Relaxed structures from a DFT study of F at the Σ9 (114)[1-10] symmetric tilt grain boundary in fcc Ir

They can include metastable forms and reference structures, such as a clean host or a free molecule. Learned potentials proposed many of the starting structures, and made any amorphous part.

A slab (1 F and 200 Ir atoms), relaxed in r2SCAN with the first 36 atoms held:
201
Lattice="10.8752 0 0 5.4376 11.5349 0 0 0 35.73" pbc="T T F"
Ir 2.04 4.224 15.573
Ir 4.759 4.224 15.573
Ir 7.477 4.224 15.573
Ir 10.196 4.224 15.573
Ir 6.118 8.422 16.151
Ir 8.837 8.422 16.151
Ir 11.555 8.422 16.151
Ir 14.274 8.422 16.151
Ir 2.04 1.862 16.715
Ir 4.759 1.862 16.715
Ir 7.477 1.862 16.715
Ir 10.196 1.862 16.715
Ir 4.759 6.303 17.214
Ir 7.477 6.303 17.214
Ir 10.196 6.303 17.214
Ir 12.915 6.303 17.214
Ir 4.759 9.906 17.844
Ir 7.477 9.906 17.844
Ir 10.196 9.906 17.844
Ir 12.915 9.906 17.844
Ir 3.399 4.138 17.882
Ir 6.118 4.138 17.882
Ir 8.837 4.138 17.882
Ir 11.555 4.138 17.882
Ir 0.68 0.536 18.513
Ir 3.399 0.536 18.513
Ir 6.118 0.536 18.513
Ir 8.837 0.536 18.513
Ir 6.118 7.629 19.012
Ir 8.837 7.629 19.012
Ir 11.555 7.629 19.012
Ir 14.274 7.629 19.012
Ir 2.04 2.655 19.575
Ir 4.759 2.655 19.575
Ir 7.477 2.655 19.575
Ir 10.196 2.655 19.575
F 2.045 2.076 4.821
Ir 3.404 1.848 6.464
Ir 6.138 1.844 6.488
Ir 8.821 1.844 6.488
Ir 11.554 1.849 6.464
Ir 7.481 11.012 7.036
Ir 10.2 11.042 7.018
Ir 12.918 11.037 7.018
Ir 15.636 11.042 7.018
Ir 4.757 4.023 7.614
Ir 7.479 4.015 7.612
Ir 10.201 4.022 7.614
Ir 2.041 4.054 7.636
Ir 6.12 8.863 8
Ir 8.838 8.863 8
Ir 11.555 8.869 7.993
Ir 14.278 8.869 7.993
Ir 4.733 1.558 8.621
Ir 10.223 1.558 8.621
Ir 2.041 1.542 8.654
Ir 7.478 1.547 8.656
Ir 3.404 6.071 8.777
Ir 6.119 6.056 8.778
Ir 8.841 6.056 8.778
Ir 11.555 6.072 8.778
Ir 7.479 10.55 9.53
Ir 10.203 10.559 9.523
Ir 12.916 10.56 9.522
Ir 15.63 10.56 9.523
Ir 3.398 3.505 9.859
Ir 6.117 3.494 9.858
Ir 8.839 3.494 9.858
Ir 11.559 3.505 9.859
Ir 4.759 7.962 10.167
Ir 7.478 7.955 10.162
Ir 10.196 7.962 10.166
Ir 12.915 7.963 10.167
Ir 0.677 0.91 10.864
Ir 3.405 0.91 10.863
Ir 6.13 0.896 10.888
Ir 8.827 0.896 10.889
Ir 4.758 5.462 11.092
Ir 7.477 5.458 11.092
Ir 10.197 5.462 11.092
Ir 12.915 5.466 11.097
Ir 6.119 9.919 11.725
Ir 8.837 9.92 11.725
Ir 11.554 9.912 11.723
Ir 14.278 9.912 11.723
Ir 2.04 2.857 12.108
Ir 4.76 2.854 12.107
Ir 7.478 2.86 12.105
Ir 10.196 2.854 12.107
Ir 6.119 7.39 12.466
Ir 8.837 7.39 12.466
Ir 11.556 7.388 12.47
Ir 14.275 7.388 12.47
Ir 2.041 0.293 13.158
Ir 4.754 0.29 13.164
Ir 7.478 0.288 13.176
Ir 10.203 0.291 13.164
Ir 3.4 4.799 13.34
Ir 6.117 4.801 13.339
Ir 8.837 4.801 13.339
Ir 11.554 4.799 13.34
Ir 4.759 9.324 14.006
Ir 7.478 9.326 14.006
Ir 10.197 9.325 14.006
Ir 12.916 9.32 14.005
Ir 3.399 2.228 14.401
Ir 6.117 2.229 14.401
Ir 8.838 2.229 14.401
Ir 11.557 2.228 14.401
Ir 4.759 6.699 14.641
Ir 7.478 6.7 14.641
Ir 10.196 6.699 14.641
Ir 12.915 6.699 14.641
Ir 6.116 11.21 15.565
Ir 8.838 11.21 15.565
Ir 11.557 11.213 15.555
Ir 14.272 11.213 15.556
Ir 4.758 5.439 20.16
Ir 7.476 5.44 20.16
Ir 10.195 5.439 20.16
Ir 12.914 5.439 20.161
Ir 6.118 9.987 20.154
Ir 8.836 9.987 20.154
Ir 11.555 9.987 20.154
Ir 14.274 9.987 20.154
Ir 0.68 0.93 21.085
Ir 3.399 0.93 21.085
Ir 6.118 0.93 21.085
Ir 8.837 0.93 21.085
Ir 4.758 7.993 21.326
Ir 7.478 7.993 21.326
Ir 10.197 7.993 21.326
Ir 12.915 7.992 21.326
Ir 3.4 3.555 21.721
Ir 6.118 3.554 21.722
Ir 8.837 3.554 21.722
Ir 11.556 3.555 21.721
Ir 7.477 10.566 22.386
Ir 10.196 10.566 22.386
Ir 12.915 10.566 22.387
Ir 15.633 10.567 22.386
Ir 3.4 6.055 22.56
Ir 6.119 6.055 22.559
Ir 8.837 6.055 22.559
Ir 11.556 6.055 22.56
Ir 2.04 1.621 23.258
Ir 4.759 1.621 23.257
Ir 7.478 1.621 23.257
Ir 10.197 1.621 23.258
Ir 6.118 8.621 23.618
Ir 8.837 8.621 23.618
Ir 11.556 8.621 23.618
Ir 14.275 8.621 23.618
Ir 2.04 4.145 24.004
Ir 4.759 4.145 24.004
Ir 7.478 4.145 24.004
Ir 10.197 4.145 24.004
Ir 6.118 11.227 24.632
Ir 8.837 11.227 24.632
Ir 11.555 11.227 24.632
Ir 14.274 11.227 24.632
Ir 4.759 6.668 24.852
Ir 7.478 6.668 24.852
Ir 10.197 6.668 24.852
Ir 12.916 6.668 24.852
Ir 3.399 2.189 25.564
Ir 6.118 2.189 25.564
Ir 8.837 2.189 25.564
Ir 11.555 2.189 25.564
Ir 4.759 9.273 25.868
Ir 7.478 9.273 25.868
Ir 10.197 9.273 25.868
Ir 12.915 9.273 25.868
Ir 3.401 4.786 26.21
Ir 6.119 4.786 26.21
Ir 8.838 4.786 26.21
Ir 11.557 4.786 26.21
Ir 2.042 0.29 26.946
Ir 4.761 0.29 26.946
Ir 7.479 0.29 26.946
Ir 10.198 0.29 26.946
Ir 6.118 7.313 27.064
Ir 8.837 7.313 27.064
Ir 11.556 7.313 27.064
Ir 14.275 7.313 27.064
Ir 2.041 3.093 27.729
Ir 4.76 3.093 27.729
Ir 7.478 3.092 27.729
Ir 10.197 3.092 27.729
Ir 6.119 9.776 28.119
Ir 8.838 9.776 28.119
Ir 11.557 9.776 28.119
Ir 14.276 9.776 28.119
Ir 3.401 5.277 28.711
Ir 6.12 5.277 28.711
Ir 8.839 5.277 28.711
Ir 11.558 5.277 28.711
Ir 4.76 7.607 29.227
Ir 7.479 7.608 29.227
Ir 10.197 7.608 29.227
Ir 12.916 7.608 29.227

A slab (1 F and 200 Ir atoms), relaxed in r2SCAN with the first 36 atoms held:
201
Lattice="10.8752 0 0 5.4376 11.5349 0 0 0 35.73" pbc="T T F"
Ir 2.04 4.224 15.573
Ir 4.759 4.224 15.573
Ir 7.477 4.224 15.573
Ir 10.196 4.224 15.573
Ir 6.118 8.422 16.151
Ir 8.837 8.422 16.151
Ir 11.555 8.422 16.151
Ir 14.274 8.422 16.151
Ir 2.04 1.862 16.715
Ir 4.759 1.862 16.715
Ir 7.477 1.862 16.715
Ir 10.196 1.862 16.715
Ir 4.759 6.303 17.214
Ir 7.477 6.303 17.214
Ir 10.196 6.303 17.214
Ir 12.915 6.303 17.214
Ir 4.759 9.906 17.844
Ir 7.477 9.906 17.844
Ir 10.196 9.906 17.844
Ir 12.915 9.906 17.844
Ir 3.399 4.138 17.882
Ir 6.118 4.138 17.882
Ir 8.837 4.138 17.882
Ir 11.555 4.138 17.882
Ir 0.68 0.536 18.513
Ir 3.399 0.536 18.513
Ir 6.118 0.536 18.513
Ir 8.837 0.536 18.513
Ir 6.118 7.629 19.012
Ir 8.837 7.629 19.012
Ir 11.555 7.629 19.012
Ir 14.274 7.629 19.012
Ir 2.04 2.655 19.575
Ir 4.759 2.655 19.575
Ir 7.477 2.655 19.575
Ir 10.196 2.655 19.575
Ir 3.401 1.841 6.498
Ir 6.12 1.841 6.498
Ir 8.838 1.841 6.498
Ir 11.557 1.841 6.498
Ir 7.48 11.046 7.015
Ir 10.199 11.046 7.015
Ir 12.918 11.046 7.015
Ir 15.637 11.046 7.015
Ir 2.041 4.01 7.607
Ir 4.76 4.01 7.607
Ir 7.479 4.01 7.607
Ir 10.198 4.01 7.607
Ir 6.119 8.862 7.996
Ir 8.838 8.862 7.996
Ir 11.557 8.862 7.996
Ir 14.276 8.862 7.996
Ir 2.041 1.547 8.661
Ir 4.759 1.547 8.661
Ir 7.478 1.547 8.661
Ir 10.197 1.547 8.661
Ir 3.401 6.059 8.779
Ir 6.12 6.059 8.78
Ir 8.839 6.059 8.779
Ir 11.558 6.059 8.78
Ir 7.479 10.555 9.516
Ir 10.198 10.555 9.516
Ir 12.916 10.555 9.516
Ir 15.635 10.555 9.516
Ir 3.4 3.507 9.858
Ir 6.119 3.507 9.858
Ir 8.838 3.507 9.858
Ir 11.556 3.507 9.858
Ir 4.759 7.958 10.162
Ir 7.477 7.958 10.162
Ir 10.196 7.958 10.162
Ir 12.915 7.958 10.162
Ir 0.681 0.902 10.873
Ir 3.4 0.902 10.873
Ir 6.119 0.902 10.873
Ir 8.838 0.902 10.873
Ir 4.758 5.462 11.094
Ir 7.477 5.462 11.094
Ir 10.197 5.462 11.094
Ir 12.915 5.461 11.094
Ir 6.119 9.915 11.723
Ir 8.837 9.915 11.722
Ir 11.556 9.915 11.722
Ir 14.275 9.915 11.722
Ir 2.041 2.855 12.108
Ir 4.759 2.855 12.108
Ir 7.478 2.855 12.108
Ir 10.197 2.855 12.108
Ir 6.119 7.39 12.468
Ir 8.837 7.39 12.468
Ir 11.556 7.39 12.468
Ir 14.275 7.39 12.468
Ir 2.041 0.29 13.167
Ir 4.759 0.29 13.167
Ir 7.478 0.29 13.167
Ir 10.197 0.29 13.167
Ir 3.399 4.8 13.339
Ir 6.118 4.8 13.339
Ir 8.837 4.8 13.339
Ir 11.555 4.8 13.339
Ir 4.759 9.323 14.005
Ir 7.478 9.324 14.005
Ir 10.197 9.324 14.005
Ir 12.915 9.324 14.005
Ir 3.4 2.228 14.401
Ir 6.118 2.228 14.4
Ir 8.837 2.228 14.401
Ir 11.556 2.228 14.401
Ir 4.759 6.699 14.641
Ir 7.478 6.699 14.641
Ir 10.196 6.699 14.641
Ir 12.915 6.699 14.641
Ir 6.117 11.208 15.566
Ir 8.836 11.209 15.566
Ir 11.555 11.208 15.565
Ir 14.273 11.207 15.565
Ir 4.759 5.438 20.162
Ir 7.477 5.449 20.189
Ir 10.194 5.438 20.161
Ir 12.914 5.441 20.154
Ir 6.118 9.987 20.155
Ir 8.836 9.987 20.155
Ir 11.555 9.987 20.154
Ir 14.274 9.987 20.154
Ir 0.68 0.93 21.086
Ir 3.399 0.93 21.086
Ir 6.117 0.93 21.085
Ir 8.837 0.93 21.085
Ir 4.757 7.994 21.327
Ir 7.478 7.995 21.328
Ir 10.198 7.994 21.327
Ir 12.915 7.992 21.327
Ir 3.399 3.555 21.722
Ir 6.119 3.553 21.723
Ir 8.837 3.553 21.722
Ir 11.556 3.555 21.722
Ir 7.477 10.566 22.387
Ir 10.196 10.566 22.388
Ir 12.915 10.565 22.386
Ir 15.634 10.566 22.387
Ir 3.397 6.056 22.566
Ir 6.115 6.055 22.556
Ir 8.841 6.055 22.556
Ir 11.56 6.056 22.566
Ir 2.04 1.62 23.261
Ir 4.759 1.619 23.259
Ir 7.478 1.621 23.257
Ir 10.197 1.619 23.259
Ir 6.118 8.622 23.621
Ir 8.838 8.622 23.621
Ir 11.556 8.621 23.62
Ir 14.275 8.621 23.62
Ir 2.04 4.149 24.004
Ir 4.757 4.144 24.005
Ir 7.478 4.148 24.004
Ir 10.199 4.144 24.005
Ir 6.118 11.226 24.636
Ir 8.837 11.226 24.636
Ir 11.556 11.228 24.631
Ir 14.274 11.229 24.631
Ir 4.768 6.666 24.843
Ir 10.189 6.666 24.843
Ir 7.478 6.669 24.862
Ir 12.916 6.674 24.86
Ir 3.401 2.189 25.564
Ir 6.118 2.19 25.563
Ir 8.837 2.19 25.563
Ir 11.554 2.189 25.564
Ir 4.754 9.265 25.867
Ir 7.478 9.265 25.867
Ir 10.202 9.265 25.867
Ir 12.916 9.272 25.872
Ir 3.402 4.79 26.203
Ir 6.119 4.787 26.206
Ir 8.838 4.787 26.207
Ir 11.555 4.79 26.203
Ir 2.042 0.292 26.947
Ir 7.479 0.3 26.948
Ir 4.765 0.284 26.95
Ir 10.194 0.284 26.95
Ir 6.099 7.311 27.069
Ir 8.857 7.311 27.069
Ir 11.578 7.319 27.105
Ir 14.253 7.319 27.104
Ir 2.041 3.091 27.723
Ir 4.755 3.104 27.736
Ir 7.478 3.091 27.732
Ir 10.202 3.104 27.736
Ir 6.122 9.782 28.113
Ir 8.836 9.782 28.113
Ir 11.555 9.79 28.113
Ir 14.278 9.79 28.113
Ir 3.405 5.271 28.705
Ir 6.126 5.265 28.711
Ir 8.831 5.265 28.711
Ir 11.552 5.271 28.705
Ir 4.806 7.609 29.23
Ir 7.478 7.605 29.222
Ir 10.151 7.609 29.23
Ir 12.916 7.626 29.296
F 12.918 7.875 31.209

A slab (1 F and 200 Ir atoms), relaxed in r2SCAN with the first 36 atoms held:
201
Lattice="10.8752 0 0 5.4376 11.5349 0 0 0 35.73" pbc="T T F"
Ir 2.04 4.224 15.573
Ir 4.759 4.224 15.573
Ir 7.477 4.224 15.573
Ir 10.196 4.224 15.573
Ir 6.118 8.422 16.151
Ir 8.837 8.422 16.151
Ir 11.555 8.422 16.151
Ir 14.274 8.422 16.151
Ir 2.04 1.862 16.715
Ir 4.759 1.862 16.715
Ir 7.477 1.862 16.715
Ir 10.196 1.862 16.715
Ir 4.759 6.303 17.214
Ir 7.477 6.303 17.214
Ir 10.196 6.303 17.214
Ir 12.915 6.303 17.214
Ir 4.759 9.906 17.844
Ir 7.477 9.906 17.844
Ir 10.196 9.906 17.844
Ir 12.915 9.906 17.844
Ir 3.399 4.138 17.882
Ir 6.118 4.138 17.882
Ir 8.837 4.138 17.882
Ir 11.555 4.138 17.882
Ir 0.68 0.536 18.513
Ir 3.399 0.536 18.513
Ir 6.118 0.536 18.513
Ir 8.837 0.536 18.513
Ir 6.118 7.629 19.012
Ir 8.837 7.629 19.012
Ir 11.555 7.629 19.012
Ir 14.274 7.629 19.012
Ir 2.04 2.655 19.575
Ir 4.759 2.655 19.575
Ir 7.477 2.655 19.575
Ir 10.196 2.655 19.575
F 12.919 4.907 5.822
Ir 3.415 1.777 6.487
Ir 6.122 1.833 6.498
Ir 8.835 1.833 6.498
Ir 11.542 1.777 6.487
Ir 7.479 11.033 7.016
Ir 10.207 11.032 7.016
Ir 12.917 11.033 7.02
Ir 15.626 11.032 7.016
Ir 2.041 4.031 7.549
Ir 4.797 4.007 7.611
Ir 7.479 4.007 7.607
Ir 10.162 4.007 7.611
Ir 6.118 8.856 8.002
Ir 8.839 8.856 8.002
Ir 11.559 8.857 8.003
Ir 14.273 8.857 8.004
Ir 2.04 1.57 8.638
Ir 4.755 1.546 8.661
Ir 7.478 1.542 8.664
Ir 10.201 1.546 8.66
Ir 3.412 6.074 8.805
Ir 6.122 6.058 8.785
Ir 8.837 6.058 8.785
Ir 11.547 6.074 8.805
Ir 7.479 10.552 9.515
Ir 10.196 10.554 9.52
Ir 12.917 10.557 9.522
Ir 15.637 10.554 9.52
Ir 3.386 3.526 9.822
Ir 11.571 3.526 9.822
Ir 6.112 3.502 9.863
Ir 8.844 3.502 9.863
Ir 4.761 7.957 10.169
Ir 7.477 7.955 10.166
Ir 10.194 7.957 10.168
Ir 12.915 7.963 10.172
Ir 0.684 0.905 10.868
Ir 3.397 0.905 10.868
Ir 6.118 0.903 10.874
Ir 8.839 0.903 10.874
Ir 4.759 5.457 11.098
Ir 7.477 5.462 11.096
Ir 10.196 5.457 11.099
Ir 12.915 5.461 11.094
Ir 6.119 9.918 11.724
Ir 8.837 9.918 11.724
Ir 11.555 9.916 11.726
Ir 14.276 9.916 11.726
Ir 2.041 2.86 12.099
Ir 4.762 2.853 12.112
Ir 7.478 2.86 12.099
Ir 10.194 2.853 12.112
Ir 6.119 7.393 12.472
Ir 8.837 7.393 12.472
Ir 11.556 7.389 12.473
Ir 14.275 7.389 12.473
Ir 2.041 0.294 13.165
Ir 4.757 0.291 13.164
Ir 7.478 0.29 13.17
Ir 10.2 0.291 13.165
Ir 3.399 4.799 13.34
Ir 6.117 4.801 13.338
Ir 8.838 4.8 13.338
Ir 11.556 4.798 13.34
Ir 4.76 9.323 14.007
Ir 7.478 9.326 14.006
Ir 10.196 9.323 14.007
Ir 12.916 9.323 14.005
Ir 3.398 2.23 14.398
Ir 6.118 2.228 14.402
Ir 8.838 2.229 14.402
Ir 11.558 2.23 14.398
Ir 4.76 6.698 14.642
Ir 7.477 6.698 14.643
Ir 10.195 6.698 14.642
Ir 12.915 6.698 14.643
Ir 6.118 11.209 15.567
Ir 8.836 11.209 15.566
Ir 11.555 11.208 15.566
Ir 14.274 11.209 15.565
Ir 4.758 5.439 20.159
Ir 7.477 5.439 20.162
Ir 10.195 5.438 20.159
Ir 12.914 5.438 20.16
Ir 6.117 9.987 20.154
Ir 8.836 9.987 20.154
Ir 11.555 9.986 20.154
Ir 14.274 9.986 20.154
Ir 0.68 0.93 21.084
Ir 3.399 0.93 21.084
Ir 6.118 0.929 21.084
Ir 8.837 0.929 21.084
Ir 4.759 7.992 21.326
Ir 7.478 7.992 21.326
Ir 10.196 7.992 21.326
Ir 12.915 7.992 21.326
Ir 3.4 3.554 21.722
Ir 6.118 3.554 21.722
Ir 8.837 3.554 21.722
Ir 11.556 3.554 21.722
Ir 7.477 10.566 22.387
Ir 10.196 10.566 22.387
Ir 12.915 10.566 22.387
Ir 15.634 10.566 22.387
Ir 3.4 6.055 22.559
Ir 6.119 6.054 22.559
Ir 8.838 6.054 22.559
Ir 11.556 6.054 22.559
Ir 2.04 1.621 23.257
Ir 4.759 1.62 23.257
Ir 7.478 1.62 23.257
Ir 10.197 1.621 23.257
Ir 6.119 8.621 23.618
Ir 8.837 8.621 23.618
Ir 11.556 8.621 23.618
Ir 14.275 8.621 23.618
Ir 2.04 4.145 24.003
Ir 4.759 4.145 24.003
Ir 7.478 4.145 24.004
Ir 10.197 4.145 24.003
Ir 6.118 11.227 24.632
Ir 8.837 11.227 24.632
Ir 11.556 11.227 24.632
Ir 14.274 11.227 24.632
Ir 4.759 6.667 24.852
Ir 7.478 6.667 24.852
Ir 10.197 6.667 24.852
Ir 12.916 6.667 24.852
Ir 3.399 2.188 25.564
Ir 6.118 2.188 25.563
Ir 8.837 2.188 25.563
Ir 11.556 2.188 25.563
Ir 4.759 9.272 25.867
Ir 7.478 9.272 25.867
Ir 10.197 9.272 25.867
Ir 12.916 9.272 25.867
Ir 3.401 4.786 26.209
Ir 6.119 4.786 26.209
Ir 8.838 4.786 26.209
Ir 11.557 4.786 26.209
Ir 2.042 0.289 26.946
Ir 4.761 0.289 26.946
Ir 7.479 0.289 26.946
Ir 10.198 0.289 26.946
Ir 6.119 7.312 27.064
Ir 8.837 7.312 27.064
Ir 11.556 7.312 27.064
Ir 14.275 7.312 27.064
Ir 2.041 3.092 27.729
Ir 4.76 3.092 27.729
Ir 7.479 3.092 27.729
Ir 10.197 3.092 27.729
Ir 6.119 9.775 28.118
Ir 8.838 9.775 28.118
Ir 11.557 9.775 28.118
Ir 14.276 9.775 28.118
Ir 3.401 5.277 28.711
Ir 6.12 5.277 28.71
Ir 8.839 5.277 28.71
Ir 11.558 5.277 28.71
Ir 4.76 7.607 29.227
Ir 7.479 7.607 29.227
Ir 10.197 7.607 29.227
Ir 12.916 7.607 29.227

A slab (1 F and 199 Ir atoms), relaxed in r2SCAN with the first 36 atoms held:
200
Lattice="10.8752 0 0 5.4376 11.5349 0 0 0 35.73" pbc="T T F"
Ir 2.04 4.224 15.573
Ir 4.759 4.224 15.573
Ir 7.477 4.224 15.573
Ir 10.196 4.224 15.573
Ir 6.118 8.422 16.151
Ir 8.837 8.422 16.151
Ir 11.555 8.422 16.151
Ir 14.274 8.422 16.151
Ir 2.04 1.862 16.715
Ir 4.759 1.862 16.715
Ir 7.477 1.862 16.715
Ir 10.196 1.862 16.715
Ir 4.759 6.303 17.214
Ir 7.477 6.303 17.214
Ir 10.196 6.303 17.214
Ir 12.915 6.303 17.214
Ir 4.759 9.906 17.844
Ir 7.477 9.906 17.844
Ir 10.196 9.906 17.844
Ir 12.915 9.906 17.844
Ir 3.399 4.138 17.882
Ir 6.118 4.138 17.882
Ir 8.837 4.138 17.882
Ir 11.555 4.138 17.882
Ir 0.68 0.536 18.513
Ir 3.399 0.536 18.513
Ir 6.118 0.536 18.513
Ir 8.837 0.536 18.513
Ir 6.118 7.629 19.012
Ir 8.837 7.629 19.012
Ir 11.555 7.629 19.012
Ir 14.274 7.629 19.012
Ir 2.04 2.655 19.575
Ir 4.759 2.655 19.575
Ir 7.477 2.655 19.575
Ir 10.196 2.655 19.575
F 2.041 2.075 4.821
Ir 3.404 1.847 6.464
Ir 6.137 1.842 6.488
Ir 8.82 1.842 6.488
Ir 11.554 1.848 6.464
Ir 7.48 11.01 7.036
Ir 10.2 11.041 7.018
Ir 12.917 11.036 7.018
Ir 15.635 11.04 7.018
Ir 4.757 4.021 7.614
Ir 7.479 4.014 7.612
Ir 10.201 4.021 7.614
Ir 2.041 4.053 7.636
Ir 6.119 8.861 8
Ir 8.838 8.861 8
Ir 11.555 8.867 7.993
Ir 14.278 8.867 7.993
Ir 4.733 1.557 8.621
Ir 10.223 1.557 8.62
Ir 2.041 1.541 8.654
Ir 7.478 1.546 8.655
Ir 3.404 6.07 8.777
Ir 6.119 6.054 8.778
Ir 8.841 6.054 8.778
Ir 11.555 6.071 8.778
Ir 7.479 10.549 9.53
Ir 10.203 10.559 9.523
Ir 12.916 10.559 9.522
Ir 15.63 10.559 9.523
Ir 3.397 3.504 9.859
Ir 6.117 3.493 9.858
Ir 8.839 3.493 9.858
Ir 11.559 3.503 9.859
Ir 4.759 7.961 10.167
Ir 7.478 7.954 10.162
Ir 10.196 7.961 10.166
Ir 12.915 7.962 10.167
Ir 0.677 0.909 10.864
Ir 3.405 0.909 10.864
Ir 6.13 0.895 10.888
Ir 8.827 0.895 10.889
Ir 4.758 5.461 11.092
Ir 7.478 5.457 11.091
Ir 10.198 5.461 11.092
Ir 12.915 5.465 11.097
Ir 6.12 9.919 11.725
Ir 8.837 9.919 11.725
Ir 11.554 9.911 11.723
Ir 14.278 9.911 11.723
Ir 2.041 2.857 12.108
Ir 4.761 2.853 12.107
Ir 7.478 2.858 12.105
Ir 10.196 2.854 12.107
Ir 6.119 7.389 12.467
Ir 8.837 7.389 12.466
Ir 11.556 7.387 12.47
Ir 14.275 7.387 12.47
Ir 2.041 0.293 13.158
Ir 4.754 0.29 13.164
Ir 7.478 0.287 13.176
Ir 10.203 0.29 13.164
Ir 3.401 4.799 13.34
Ir 6.117 4.801 13.338
Ir 8.837 4.801 13.338
Ir 11.554 4.799 13.34
Ir 4.759 9.324 14.006
Ir 7.478 9.325 14.006
Ir 10.197 9.324 14.006
Ir 12.916 9.32 14.006
Ir 3.399 2.228 14.401
Ir 6.117 2.229 14.401
Ir 8.838 2.229 14.401
Ir 11.557 2.228 14.401
Ir 4.759 6.699 14.642
Ir 7.478 6.699 14.641
Ir 10.196 6.699 14.642
Ir 12.915 6.698 14.641
Ir 6.116 11.21 15.565
Ir 8.838 11.21 15.565
Ir 11.556 11.213 15.555
Ir 14.273 11.213 15.557
Ir 4.758 5.441 20.149
Ir 10.195 5.441 20.149
Ir 7.476 5.441 20.162
Ir 12.914 5.434 20.155
Ir 6.119 9.987 20.152
Ir 8.835 9.988 20.152
Ir 11.55 9.988 20.16
Ir 14.279 9.988 20.16
Ir 0.684 0.93 21.087
Ir 3.396 0.93 21.088
Ir 6.116 0.934 21.084
Ir 8.839 0.933 21.083
Ir 4.76 7.989 21.324
Ir 7.478 7.995 21.332
Ir 10.194 7.988 21.324
Ir 12.915 7.995 21.326
Ir 3.399 3.551 21.725
Ir 6.12 3.559 21.714
Ir 8.835 3.559 21.714
Ir 11.555 3.552 21.725
Ir 7.477 10.566 22.388
Ir 10.196 10.567 22.378
Ir 12.915 10.573 22.388
Ir 15.633 10.567 22.378
Ir 6.113 6.05 22.559
Ir 8.842 6.049 22.559
Ir 3.398 6.056 22.554
Ir 11.559 6.056 22.554
Ir 2.04 1.615 23.284
Ir 4.757 1.626 23.254
Ir 7.478 1.625 23.257
Ir 10.198 1.626 23.254
Ir 6.123 8.629 23.617
Ir 8.833 8.629 23.616
Ir 11.552 8.63 23.618
Ir 14.279 8.631 23.618
Ir 4.757 4.144 24.002
Ir 10.198 4.144 24.002
Ir 2.04 4.151 24
Ir 7.477 4.152 23.999
Ir 11.552 11.23 24.616
Ir 14.279 11.23 24.616
Ir 6.138 11.238 24.654
Ir 8.817 11.238 24.654
Ir 4.76 6.677 24.843
Ir 7.478 6.671 24.845
Ir 10.197 6.677 24.843
Ir 12.916 6.677 24.844
Ir 3.382 2.159 25.586
Ir 6.111 2.185 25.558
Ir 8.842 2.186 25.558
Ir 11.574 2.16 25.587
Ir 4.78 9.294 25.873
Ir 7.478 9.304 25.883
Ir 10.175 9.295 25.873
Ir 12.916 9.278 25.862
Ir 3.403 4.8 26.2
Ir 6.119 4.791 26.199
Ir 8.838 4.791 26.199
Ir 11.554 4.8 26.2
Ir 4.775 0.272 26.909
Ir 7.479 0.286 26.948
Ir 10.184 0.273 26.909
Ir 6.119 7.299 27.053
Ir 8.836 7.299 27.053
Ir 11.556 7.324 27.054
Ir 14.275 7.324 27.054
Ir 4.734 3.089 27.707
Ir 7.478 3.092 27.718
Ir 10.222 3.088 27.707
Ir 2.04 3.183 27.721
Ir 6.131 9.715 28.128
Ir 8.826 9.716 28.128
Ir 11.553 9.775 28.12
Ir 14.28 9.776 28.12
Ir 3.416 5.307 28.708
Ir 6.122 5.261 28.702
Ir 8.837 5.261 28.701
Ir 11.543 5.308 28.709
Ir 4.76 7.65 29.215
Ir 7.479 7.569 29.231
Ir 12.916 7.593 29.228
Ir 10.197 7.651 29.214
